Relaxed structures from a DFT study of SiH4 adsorbed on bare Rh(111)

They can include metastable forms and reference structures, such as a clean host or a free molecule. Learned potentials proposed many of the starting structures, and made any amorphous part.

A slab (H4Rh64Si), relaxed in r2SCAN+rVV10 with the first 32 atoms held:
69
Lattice="10.7142 0 0 -5.3571 9.2788 0 0 0 23" pbc="T T F"
Rh 0 1.546 5
Rh 2.679 1.546 5
Rh 5.357 1.546 5
Rh 8.036 1.546 5
Rh -1.339 3.866 5
Rh 1.339 3.866 5
Rh 4.018 3.866 5
Rh 6.696 3.866 5
Rh -2.679 6.186 5
Rh 0 6.186 5
Rh 2.679 6.186 5
Rh 5.357 6.186 5
Rh -4.018 8.506 5
Rh -1.339 8.506 5
Rh 1.339 8.506 5
Rh 4.018 8.506 5
Rh 1.339 0.773 7.187
Rh 4.018 0.773 7.187
Rh 6.696 0.773 7.187
Rh 9.375 0.773 7.187
Rh 0 3.093 7.187
Rh 2.679 3.093 7.187
Rh 5.357 3.093 7.187
Rh 8.036 3.093 7.187
Rh -1.339 5.413 7.187
Rh 1.339 5.413 7.187
Rh 4.018 5.413 7.187
Rh 6.696 5.413 7.187
Rh -2.679 7.732 7.187
Rh 0 7.732 7.187
Rh 2.679 7.732 7.187
Rh 5.357 7.732 7.187
Rh 0 0.004 9.341
Rh 2.684 0.008 9.344
Rh 5.348 0.01 9.341
Rh 8.03 0.003 9.336
Rh 1.346 2.323 9.343
Rh 6.683 2.323 9.341
Rh 9.371 2.316 9.334
Rh 0.009 4.634 9.336
Rh 2.679 4.632 9.343
Rh 5.352 4.631 9.344
Rh 8.021 4.635 9.336
Rh -1.343 6.973 9.336
Rh 1.341 6.964 9.334
Rh 4.014 6.957 9.341
Rh 6.687 6.964 9.333
Rh 4.013 2.322 9.364
Rh -0.047 1.566 11.514
Rh 8.059 1.559 11.513
Rh -1.35 3.878 11.482
Rh 1.291 3.894 11.495
Rh 6.722 3.888 11.493
Rh -2.682 6.188 11.479
Rh -0.016 6.189 11.482
Rh 2.638 6.217 11.515
Rh 5.378 6.21 11.513
Rh -4.029 8.475 11.512
Rh -1.346 8.473 11.494
Rh 1.34 8.479 11.513
Rh 4.01 8.51 11.492
Rh 2.631 1.531 11.59
Rh 5.387 1.529 11.595
Rh 4.007 3.915 11.59
H 1.314 0.774 12.527
H 6.684 0.78 12.541
H 4.004 5.433 12.528
Si 4.007 2.326 13.219
H 4.002 2.329 14.711

A slab (H4Rh64Si), relaxed in r2SCAN+rVV10 with the first 32 atoms held:
69
Lattice="10.7142 0 0 -5.3571 9.2788 0 0 0 23" pbc="T T F"
Rh 0 1.55 5
Rh 2.68 1.55 5
Rh 5.36 1.55 5
Rh 8.04 1.55 5
Rh -1.34 3.87 5
Rh 1.34 3.87 5
Rh 4.02 3.87 5
Rh 6.7 3.87 5
Rh -2.68 6.19 5
Rh 0 6.19 5
Rh 2.68 6.19 5
Rh 5.36 6.19 5
Rh -4.02 8.51 5
Rh -1.34 8.51 5
Rh 1.34 8.51 5
Rh 4.02 8.51 5
Rh 1.34 0.77 7.19
Rh 4.02 0.77 7.19
Rh 6.7 0.77 7.19
Rh 9.38 0.77 7.19
Rh 0 3.09 7.19
Rh 2.68 3.09 7.19
Rh 5.36 3.09 7.19
Rh 8.04 3.09 7.19
Rh -1.34 5.41 7.19
Rh 1.34 5.41 7.19
Rh 4.02 5.41 7.19
Rh 6.7 5.41 7.19
Rh -2.68 7.73 7.19
Rh 0 7.73 7.19
Rh 2.68 7.73 7.19
Rh 5.36 7.73 7.19
Rh -1.341 2.331 9.34
Rh 1.343 2.322 9.336
Rh 4.016 2.315 9.344
Rh 6.69 2.322 9.335
Rh -2.672 4.644 9.347
Rh -0.008 4.647 9.344
Rh 2.675 4.64 9.338
Rh 5.359 4.641 9.343
Rh -4.01 6.96 9.346
Rh 1.327 6.96 9.344
Rh 4.016 6.952 9.336
Rh -5.346 9.271 9.339
Rh -2.676 9.269 9.346
Rh -0.003 9.267 9.347
Rh 2.667 9.272 9.338
Rh -1.343 6.959 9.366
Rh -0.013 1.548 11.485
Rh 8.034 1.547 11.481
Rh 2.64 1.576 11.517
Rh 5.379 1.57 11.515
Rh -1.343 3.832 11.497
Rh 1.342 3.838 11.515
Rh 6.687 3.834 11.515
Rh 4.012 3.87 11.494
Rh 2.704 6.197 11.515
Rh 5.312 6.205 11.518
Rh -4.063 8.532 11.499
Rh 1.367 8.526 11.497
Rh 4.01 8.516 11.484
Rh -2.724 6.168 11.591
Rh 0.032 6.167 11.598
Rh -1.347 8.552 11.594
H 4.007 0.793 12.531
H 1.329 5.418 12.543
H 6.673 5.411 12.53
Si -1.351 6.959 13.222
H -1.352 6.961 14.714

A slab (H4Rh64Si), relaxed in rev-vdW-DF2 with the first 32 atoms held:
69
Lattice="10.7806 0 0 -5.3903 9.3363 0 0 0 23.1426" pbc="T T F"
Rh 0 1.556 5.031
Rh 2.696 1.556 5.031
Rh 5.39 1.556 5.031
Rh 8.086 1.556 5.031
Rh -1.347 3.89 5.031
Rh 1.347 3.89 5.031
Rh 4.043 3.89 5.031
Rh 6.737 3.89 5.031
Rh -2.696 6.224 5.031
Rh 0 6.224 5.031
Rh 2.696 6.224 5.031
Rh 5.39 6.224 5.031
Rh -4.043 8.559 5.031
Rh -1.347 8.559 5.031
Rh 1.347 8.559 5.031
Rh 4.043 8.559 5.031
Rh 1.347 0.778 7.232
Rh 4.043 0.778 7.232
Rh 6.737 0.778 7.232
Rh 9.433 0.778 7.232
Rh 0 3.112 7.232
Rh 2.696 3.112 7.232
Rh 5.39 3.112 7.232
Rh 8.086 3.112 7.232
Rh -1.347 5.447 7.232
Rh 1.347 5.447 7.232
Rh 4.043 5.447 7.232
Rh 6.738 5.447 7.232
Rh -2.696 7.78 7.232
Rh 0 7.78 7.232
Rh 2.696 7.78 7.232
Rh 5.39 7.78 7.232
Rh -0.002 0.004 9.402
Rh 2.699 0.008 9.405
Rh 5.38 0.009 9.402
Rh 8.08 0.003 9.397
Rh 1.352 2.338 9.404
Rh 4.038 2.337 9.421
Rh 6.725 2.338 9.402
Rh 9.429 2.331 9.395
Rh 0.006 4.665 9.395
Rh 2.694 4.662 9.404
Rh 5.385 4.661 9.405
Rh 8.072 4.666 9.395
Rh -1.352 7.015 9.396
Rh 1.348 7.007 9.395
Rh 4.038 7.002 9.402
Rh 6.728 7.008 9.394
Rh -0.046 1.576 11.587
Rh 8.108 1.569 11.585
Rh -1.358 3.901 11.555
Rh 1.3 3.918 11.569
Rh 6.763 3.912 11.567
Rh -2.699 6.227 11.552
Rh -0.015 6.227 11.555
Rh 5.41 6.248 11.585
Rh 2.655 6.254 11.587
Rh -4.053 8.529 11.585
Rh -1.354 8.526 11.567
Rh 1.348 8.532 11.585
Rh 4.035 8.563 11.566
Rh 2.647 1.541 11.655
Rh 5.422 1.538 11.66
Rh 4.032 3.939 11.655
H 1.321 0.779 12.608
H 6.728 0.784 12.621
H 4.029 5.469 12.608
Si 4.033 2.34 13.299
H 4.031 2.341 14.8

A slab (H4Rh64Si), relaxed in vdW-DF2 with the first 32 atoms held:
69
Lattice="11.1738 0 0 -5.5869 9.6768 0 0 0 23.9867" pbc="T T F"
Rh 0 1.612 5.214
Rh 2.794 1.612 5.214
Rh 5.587 1.612 5.214
Rh 8.381 1.612 5.214
Rh -1.396 4.032 5.214
Rh 1.396 4.032 5.214
Rh 4.19 4.032 5.214
Rh 6.983 4.032 5.214
Rh -2.794 6.451 5.214
Rh 0 6.451 5.214
Rh 2.794 6.451 5.214
Rh 5.587 6.451 5.214
Rh -4.19 8.871 5.214
Rh -1.396 8.871 5.214
Rh 1.396 8.871 5.214
Rh 4.19 8.871 5.214
Rh 1.396 0.806 7.495
Rh 4.19 0.806 7.495
Rh 6.983 0.806 7.495
Rh 9.777 0.806 7.495
Rh 0 3.226 7.495
Rh 2.794 3.226 7.495
Rh 5.587 3.226 7.495
Rh 8.381 3.226 7.495
Rh -1.396 5.645 7.495
Rh 1.396 5.645 7.495
Rh 4.19 5.645 7.495
Rh 6.983 5.645 7.495
Rh -2.794 8.064 7.495
Rh 0 8.064 7.495
Rh 2.794 8.064 7.495
Rh 5.587 8.064 7.495
Rh -0.001 0.006 9.74
Rh 2.798 0.011 9.743
Rh 5.575 0.013 9.741
Rh 8.373 0.004 9.735
Rh 1.404 2.423 9.743
Rh 6.967 2.423 9.741
Rh 9.773 2.415 9.734
Rh 0.007 4.835 9.73
Rh 2.794 4.831 9.743
Rh 5.58 4.829 9.743
Rh 8.366 4.836 9.731
Rh -1.402 7.272 9.732
Rh 1.398 7.263 9.735
Rh 4.185 7.256 9.741
Rh 6.972 7.264 9.733
Rh 4.184 2.423 9.771
Rh -0.053 1.64 12.017
Rh 8.409 1.63 12.01
Rh -1.408 4.044 11.972
Rh 1.341 4.064 11.982
Rh 7.015 4.058 11.979
Rh -2.798 6.454 11.969
Rh -0.016 6.454 11.972
Rh 2.744 6.483 12.017
Rh 5.615 6.477 12.01
Rh -4.198 8.833 12.01
Rh -1.404 8.831 11.979
Rh 1.396 8.837 12.01
Rh 4.181 8.876 11.98
Rh 2.746 1.598 12.107
Rh 5.617 1.596 12.117
Rh 4.179 4.08 12.107
H 1.347 0.796 12.995
H 6.985 0.806 13.014
H 4.173 5.693 12.995
Si 4.177 2.427 13.748
H 4.172 2.43 15.241

A slab (H4Rh64Si), relaxed in RPBE with the first 32 atoms held:
69
Lattice="10.8985 0 0 -5.4492 9.4384 0 0 0 23.3956" pbc="T T F"
Rh 0 1.573 5.086
Rh 2.725 1.573 5.086
Rh 5.449 1.573 5.086
Rh 8.174 1.573 5.086
Rh -1.362 3.933 5.086
Rh 1.362 3.933 5.086
Rh 4.087 3.933 5.086
Rh 6.811 3.933 5.086
Rh -2.725 6.292 5.086
Rh 0 6.292 5.086
Rh 2.725 6.292 5.086
Rh 5.449 6.292 5.086
Rh -4.087 8.652 5.086
Rh -1.362 8.652 5.086
Rh 1.362 8.652 5.086
Rh 4.087 8.652 5.086
Rh 1.362 0.786 7.311
Rh 4.087 0.786 7.311
Rh 6.811 0.786 7.311
Rh 9.536 0.786 7.311
Rh 0 3.146 7.311
Rh 2.725 3.146 7.311
Rh 5.449 3.146 7.311
Rh 8.174 3.146 7.311
Rh -1.362 5.506 7.311
Rh 1.362 5.506 7.311
Rh 4.087 5.506 7.311
Rh 6.811 5.506 7.311
Rh -2.725 7.865 7.311
Rh 0 7.865 7.311
Rh 2.725 7.865 7.311
Rh 5.449 7.865 7.311
Rh -0.002 0.004 9.5
Rh 2.729 0.008 9.504
Rh 5.438 0.01 9.501
Rh 8.168 0.003 9.495
Rh 1.368 2.364 9.503
Rh 4.081 2.363 9.521
Rh 6.798 2.364 9.501
Rh 9.532 2.357 9.494
Rh 0.007 4.715 9.495
Rh 2.723 4.712 9.503
Rh 5.444 4.711 9.504
Rh 8.159 4.716 9.495
Rh -1.367 7.093 9.495
Rh 1.362 7.084 9.494
Rh 4.082 7.078 9.5
Rh 6.802 7.084 9.493
Rh -0.045 1.592 11.711
Rh 8.195 1.585 11.709
Rh -1.373 3.943 11.675
Rh 1.312 3.962 11.691
Rh 6.839 3.956 11.689
Rh -2.73 6.295 11.672
Rh -0.015 6.296 11.675
Rh 2.686 6.322 11.711
Rh 5.467 6.316 11.708
Rh -4.099 8.624 11.708
Rh -1.369 8.617 11.689
Rh 1.362 8.627 11.709
Rh 4.078 8.657 11.686
Rh 2.676 1.557 11.79
Rh 5.481 1.555 11.795
Rh 4.076 3.983 11.791
H 1.332 0.786 12.714
H 6.803 0.791 12.727
H 4.072 5.532 12.714
Si 4.077 2.365 13.431
H 4.075 2.367 14.937
